Relaxed structures from a DFT study of gaseous SiCl2(OMe); name: dichloro(methoxo)silicon

They can include metastable forms and fragments. An ion may have rearranged or come apart. Learned potentials proposed many of the starting structures.

The neutral form of SiCl2(OMe) (1 C, 2 Cl, 3 H, 1 O and 1 Si atoms, doublet), relaxed in ωB97X-D3(BJ):
8
pbc="F F F"
Si -0.693 0.307 1.31
Cl -2.202 -0.921 0.632
Cl -1.478 2.107 1.873
C 0.896 -0.349 -0.801
O 0.351 0.61 0.101
H 1.42 0.201 -1.582
H 0.103 -0.952 -1.249
H 1.604 -1.003 -0.285

The cation of SiCl2(OMe) (1 C, 2 Cl, 3 H, 1 O and 1 Si atoms, charge +1, singlet), relaxed in ωB97X-D3(BJ):
8
pbc="F F F"
Si -1.013 0.56 0.901
Cl -2.42 -0.764 0.626
Cl -1.303 2.049 2.116
C 0.981 -0.431 -0.79
O 0.353 0.471 0.171
H 1.2 0.161 -1.675
H 0.308 -1.255 -1.023
H 1.896 -0.79 -0.326

The anion of SiCl2(OMe) (1 C, 2 Cl, 3 H, 1 O and 1 Si atoms, charge -1, singlet), relaxed in ωB97X-D3(BJ):
8
pbc="F F F"
Si -0.792 -0.365 -1.588
Cl -1.966 -1.532 -0.074
Cl -1.608 1.637 -0.985
C 0.876 0.066 0.582
O 0.676 -0.293 -0.762
H 1.951 0.027 0.797
H 0.511 1.081 0.776
H 0.352 -0.621 1.255
